Relaxed point defects in BiOS (I4/mmm)

Each is one defect in a periodic cell, named by the atoms that it adds and removes. Nearby atoms may have rearranged, and its site needn't be the most stable one. Unless it was free, the lattice is the bulk crystal's, which may come from another functional.

N in place of one O atom (Bi18NO17S18, charge +1), loosely relaxed in r2SCAN+rVV10:
54
Lattice="-5.8726 -5.8726 -7.2889 -5.8726 5.8726 -7.2889 5.8726 -5.8726 -7.2889" pbc="T T T"
Bi -5.656 -5.978 -19.7
N -5.819 -4.035 -18.392
O -3.877 -5.968 -18.237
Bi -4.059 -4.014 -16.93
S -1.95 -9.746 -15.643
S -1.969 -5.949 -15.597
S -5.852 -1.952 -15.591
S -1.978 -1.918 -15.615
S -1.975 -1.968 -13.55
S -5.768 -5.868 -13.514
S -2.031 -5.878 -13.538
S -5.775 -1.917 -13.534
Bi -4.047 0.001 -12.263
Bi -0.103 -7.938 -12.226
Bi 0.001 -3.966 -12.206
Bi -3.899 -3.938 -12.229
Bi -7.83 -0.026 -12.203
O -3.902 -5.9 -10.957
O -0.061 -1.941 -10.988
O -5.917 -0.02 -10.954
O -7.866 1.92 -10.979
O 1.923 -7.875 -10.945
O -0.044 -5.899 -10.939
O -5.849 -3.902 -10.936
O -1.942 -3.948 -10.872
O 1.939 -3.932 -10.949
O -7.831 -1.994 -10.94
O -3.805 -1.852 -10.943
O -1.132 1.004 -10.864
O -1.987 -7.889 -10.841
O -3.938 1.888 -10.841
Bi -1.968 -5.898 -9.668
Bi 1.916 -5.938 -9.703
Bi -5.89 -1.975 -9.659
Bi 1.956 -1.985 -9.679
Bi -1.935 -2.105 -9.593
Bi -6.007 1.946 -9.642
Bi -2.269 2.128 -9.329
S -3.841 -3.857 -8.387
S -0.022 -3.926 -8.315
S -3.956 0.006 -8.328
S -0.07 0.042 -8.282
S -4.127 4.01 -8.275
S 3.922 -3.981 -6.292
S -3.894 -3.898 -6.335
S 0.013 -3.946 -6.256
S -3.862 0.012 -6.267
S -3.831 3.825 -6.256
Bi -2.02 -2.002 -4.894
Bi 1.949 -1.98 -4.871
Bi -1.936 1.907 -4.901
O -1.984 -0.018 -3.663
O -0.028 -1.975 -3.596
Bi -0.067 0.005 -2.394

N in place of one O atom (Bi18NO17S18, atomic moments summing to 0.7 μB), loosely relaxed in r2SCAN+rVV10:
54
Lattice="-5.8726 -5.8726 -7.2889 -5.8726 5.8726 -7.2889 5.8726 -5.8726 -7.2889" pbc="T T T"
Bi -5.643 -5.953 -19.695
N -5.779 -4.002 -18.402
O -3.85 -5.955 -18.241
Bi -4.024 -3.987 -16.942
S -1.971 -5.933 -15.592
S -5.876 -1.941 -15.583
S -2 -1.937 -15.601
S -5.812 -5.926 -13.528
S -2.028 -5.875 -13.533
S -9.687 -2.029 -13.544
S -5.793 -1.961 -13.525
S -1.981 -1.968 -13.532
Bi -0.08 -7.911 -12.216
Bi -3.928 -3.967 -12.233
Bi -0.002 -3.958 -12.202
Bi -3.905 -0.053 -12.166
Bi -7.776 -0.022 -12.209
O -7.829 -2.001 -10.968
O -3.983 -2.016 -10.952
O 0.01 -1.96 -10.992
O -7.861 1.926 -10.975
O 1.921 -7.876 -10.947
O -3.913 -5.905 -10.937
O -0.039 -5.875 -10.931
O -5.904 -3.958 -10.936
O -1.952 -3.92 -10.913
O 1.955 -3.94 -10.943
O -5.897 -0.013 -10.922
O -1.105 1.051 -10.86
O -1.966 -7.86 -10.826
O -3.938 1.948 -10.816
Bi 1.915 -5.915 -9.67
Bi -1.968 -5.84 -9.659
Bi -5.908 -2.008 -9.664
Bi -1.969 -1.956 -9.702
Bi 1.948 -1.982 -9.684
Bi -5.994 1.937 -9.644
Bi -2.248 2.143 -9.313
S -3.893 -3.872 -8.417
S -0.016 -3.907 -8.318
S 3.884 -3.915 -8.339
S -3.946 0.005 -8.343
S -0.092 0.051 -8.297
S -4.119 4.019 -8.274
S -3.894 -3.918 -6.362
S 0.048 -3.959 -6.256
S 3.939 -3.996 -6.276
S -3.883 0.002 -6.278
Bi -2.001 -1.998 -4.918
Bi 1.955 -1.996 -4.854
Bi -1.94 1.886 -4.913
O -2.003 -0.038 -3.659
O -0.039 -1.975 -3.612
Bi -0.09 0.006 -2.385

N in place of one O atom (Bi50NO49S50, charge -1), relaxed in r2SCAN+rVV10:
150
Lattice="0 0 -14.5777 -9.7877 -9.7877 -7.2889 -9.7877 9.7877 -7.2889" pbc="T T T"
O -15.649 -1.97 -25.512
O -17.581 -0.033 -25.51
O -15.658 1.958 -25.536
Bi -17.612 -1.958 -24.246
Bi -13.701 -1.963 -24.23
Bi -13.733 1.958 -24.239
S -11.745 -3.909 -22.9
S -15.626 -0.035 -22.893
S -11.742 0.004 -22.897
S -11.741 3.913 -22.897
S -11.745 7.825 -22.9
S -11.782 -3.881 -20.841
S -15.657 -0.001 -20.833
S -11.744 0.002 -20.836
S -11.744 3.914 -20.835
Bi -9.788 -9.719 -19.479
Bi -13.703 -5.867 -19.487
Bi -9.788 -5.94 -19.478
Bi -13.708 -1.956 -19.503
Bi -9.787 -1.987 -19.493
Bi -13.701 1.958 -19.495
Bi -9.788 1.958 -19.497
Bi -9.787 5.903 -19.494
N -9.79 -7.83 -18.223
O -11.776 -5.838 -18.221
O -7.794 -5.838 -18.222
O -13.717 -3.901 -18.222
O -9.79 -3.91 -18.197
O -5.861 -3.901 -18.223
O -11.748 -1.959 -18.23
O -7.823 -1.959 -18.23
O -15.667 -1.948 -18.222
O -17.624 0.004 -18.222
O -13.703 0.005 -18.219
O -9.79 -0.006 -18.225
O -5.876 0.005 -18.219
O -15.661 1.958 -18.229
O -11.738 1.958 -18.224
O -7.833 1.958 -18.224
O -13.703 3.911 -18.219
O -9.79 3.922 -18.226
O -5.876 3.911 -18.219
O -11.748 5.876 -18.23
O -7.823 5.875 -18.23
O -9.79 7.826 -18.197
Bi -11.678 -7.829 -16.965
Bi -7.897 -7.83 -16.966
Bi -11.75 -3.914 -16.956
Bi -7.825 -3.914 -16.957
Bi -15.659 0.001 -16.953
Bi -11.743 -0.004 -16.956
Bi -7.832 -0.004 -16.956
Bi -3.916 0.001 -16.952
Bi -11.743 3.92 -16.956
Bi -7.832 3.92 -16.956
Bi -3.915 3.915 -16.953
Bi -15.661 -3.909 -16.942
Bi -3.914 -3.909 -16.941
S -9.785 -9.786 -15.606
S -9.785 -5.872 -15.606
S -13.735 -5.836 -15.603
S -5.838 -5.837 -15.604
S -13.713 -1.941 -15.608
S -9.786 -1.949 -15.601
S -5.859 -1.942 -15.608
S -17.611 1.958 -15.61
S -13.689 1.958 -15.616
S -9.786 1.958 -15.608
S -5.883 1.958 -15.616
S -1.961 1.958 -15.611
S -13.713 5.858 -15.608
S -9.785 5.866 -15.6
S -5.859 5.859 -15.608
S -1.994 -1.99 -13.552
S -13.696 1.958 -13.555
S -5.881 1.958 -13.554
S -1.957 1.958 -13.55
S -9.789 -5.867 -13.545
S -5.87 -5.871 -13.544
S -13.689 -1.969 -13.547
S -5.888 -1.969 -13.547
S -9.789 -1.943 -13.539
S -9.789 1.958 -13.546
S -9.789 5.859 -13.539
S -5.888 5.884 -13.547
S -9.789 9.782 -13.545
Bi -7.831 -7.83 -12.209
Bi -15.654 -3.916 -12.214
Bi -11.745 -3.914 -12.203
Bi -7.83 -3.914 -12.203
Bi -3.92 -3.916 -12.214
Bi -15.66 -0.005 -12.198
Bi -11.75 0.003 -12.199
Bi -7.825 0.003 -12.199
Bi -3.915 -0.005 -12.198
Bi -11.75 3.913 -12.199
Bi -7.825 3.913 -12.199
Bi -7.83 7.83 -12.203
O -3.92 1.958 -10.958
O -9.785 -7.83 -10.933
O -11.743 -5.876 -10.934
O -7.837 -5.876 -10.934
O -13.691 -3.923 -10.933
O -9.785 -3.917 -10.926
O -5.879 -3.924 -10.933
O -11.743 -1.954 -10.936
O -7.837 -1.955 -10.936
O -3.93 -1.97 -10.934
O -13.704 -0.004 -10.925
O -9.785 0.006 -10.931
O -5.867 -0.004 -10.925
O -1.989 -0.034 -10.932
O -11.754 1.958 -10.929
O -7.825 1.958 -10.929
O -13.704 3.92 -10.925
O -9.785 3.91 -10.931
O -5.867 3.92 -10.925
O -11.743 5.871 -10.936
O -7.837 5.871 -10.936
O -9.785 7.833 -10.926
Bi -9.787 -5.873 -9.658
Bi -5.872 -5.873 -9.664
Bi -9.787 -1.955 -9.66
Bi -5.873 -1.963 -9.653
Bi -1.962 -1.958 -9.668
Bi -9.787 1.958 -9.658
Bi -5.842 1.958 -9.661
Bi -9.787 5.871 -9.66
S -7.827 -3.909 -8.323
S -7.83 0.004 -8.32
S -3.947 -0.035 -8.314
S -7.83 3.912 -8.32
S -7.827 7.825 -8.323
S -7.834 -7.83 -6.261
S -7.796 -3.881 -6.263
S -3.901 -3.902 -6.258
S -7.834 0.002 -6.258
S -3.921 0 -6.254
S -7.834 3.914 -6.258
S -3.921 3.916 -6.254
S -7.795 7.796 -6.263
Bi -5.872 -5.867 -4.91
Bi -5.867 -1.956 -4.925
Bi -1.957 -1.958 -4.914
Bi -5.874 1.958 -4.918
Bi -1.956 1.958 -4.92
O -3.909 1.958 -3.652
O -3.904 -1.949 -3.644
O -1.955 0.004 -3.645
Bi 0 0.001 -2.369

One interstitial H atom (Bi18HO18S18, charge +1), loosely relaxed in r2SCAN+rVV10:
55
Lattice="-5.8726 -5.8726 -7.2889 -5.8726 5.8726 -7.2889 5.8726 -5.8726 -7.2889" pbc="T T T"
Bi -5.869 -5.873 -19.46
O -5.884 -3.883 -18.252
O -3.938 -5.872 -18.148
Bi -7.856 -3.878 -16.977
Bi -3.899 -3.786 -17.027
S -2.154 -5.872 -15.552
S -5.874 -1.927 -15.615
S -1.964 -1.939 -15.621
S -5.581 -5.87 -15.455
H -4.17 -5.87 -15.412
S -1.973 -1.955 -13.559
S -5.881 -1.939 -13.551
S -1.957 -5.874 -13.501
Bi -0.024 -7.824 -12.251
Bi -7.835 -3.907 -12.237
Bi -3.922 -3.909 -12.193
Bi -0.024 -3.921 -12.25
Bi -7.848 0 -12.193
Bi -3.917 0 -12.214
O 1.954 -7.791 -10.975
O -3.927 -5.873 -10.952
O -0.043 -5.873 -10.967
O 1.953 -3.955 -10.975
O -7.841 -1.975 -10.958
O -0.012 -1.988 -10.963
O -7.841 1.977 -10.96
O -1.988 -7.848 -10.917
O -5.866 -3.885 -10.911
O -1.988 -3.898 -10.916
O -3.91 -1.957 -10.932
O -5.886 0.001 -10.925
O -1.944 0.001 -10.904
O -3.909 1.956 -10.932
Bi -1.968 -5.873 -9.659
Bi 1.947 -5.872 -9.692
Bi 1.972 -2.087 -9.737
Bi -5.873 -1.966 -9.669
Bi -1.985 -1.994 -9.687
Bi -5.872 1.967 -9.669
S -3.922 -3.899 -8.333
S -0.001 -3.938 -8.325
S 3.909 -3.927 -8.332
S -3.903 0.003 -8.316
S -3.923 3.904 -8.334
S -3.923 -3.894 -6.271
S -0.009 -3.941 -6.261
S 3.899 -3.922 -6.269
S -3.922 -0.003 -6.253
S -3.924 3.89 -6.272
S -0.065 -0.001 -6.156
Bi -1.964 -1.964 -4.95
Bi 1.951 -1.962 -4.903
O -1.922 0 -3.69
O 0.007 -1.986 -3.621
Bi -0.007 0 -2.379

One interstitial H atom (Bi18HO18S18, charge -1), loosely relaxed in r2SCAN+rVV10:
55
Lattice="-5.8726 -5.8726 -7.2889 -5.8726 5.8726 -7.2889 5.8726 -5.8726 -7.2889" pbc="T T T"
Bi -5.87 -5.871 -19.432
O -3.891 -5.893 -18.206
O -5.904 -3.899 -18.237
Bi -3.845 -3.849 -16.96
Bi -3.909 -7.832 -16.941
Bi -7.833 -3.906 -16.938
S -1.963 -1.961 -16.015
S -5.866 -5.868 -15.597
S -1.962 -5.8 -15.613
S -5.812 -1.957 -15.613
S -1.961 -5.815 -13.552
S -5.819 -1.964 -13.551
S -5.862 -5.872 -13.537
S -1.961 -1.959 -13.273
Bi -3.895 -7.833 -12.221
Bi -0.026 -7.833 -12.221
Bi -7.833 -3.894 -12.224
Bi -7.833 -0.027 -12.223
Bi -3.919 -3.922 -12.143
Bi 0 -3.922 -12.144
Bi -3.922 0.002 -12.143
H -1.957 -1.957 -11.927
O 1.907 -7.833 -11.018
O -7.833 -1.961 -10.953
O -7.832 1.916 -11.043
O -1.961 -7.833 -10.912
O -3.892 -5.895 -10.947
O -0.029 -5.895 -10.948
O -5.903 -3.9 -10.916
O 1.982 -3.9 -10.917
O -5.902 -0.02 -10.917
O -3.891 1.974 -10.948
O -1.961 -3.939 -10.821
O -3.951 -1.961 -10.846
O 0.029 -1.961 -10.846
O -1.961 0.015 -10.819
Bi 2.025 -5.943 -9.673
Bi -5.887 -1.96 -9.652
Bi -5.945 2.023 -9.671
Bi -1.96 -5.886 -9.65
Bi -1.962 -1.959 -9.524
S 3.913 -3.989 -8.323
S -3.931 -3.923 -8.308
S 0.01 -3.924 -8.309
S -3.93 0.006 -8.309
S -3.981 3.917 -8.323
S 3.913 -3.982 -6.262
S -3.974 3.91 -6.262
S -3.933 -3.929 -6.248
S 0.011 -3.928 -6.249
S -3.931 0 -6.248
Bi -1.96 -1.96 -4.943
O -1.961 0.036 -3.755
O 0.045 -1.961 -3.73
Bi -0.073 -0.07 -2.384
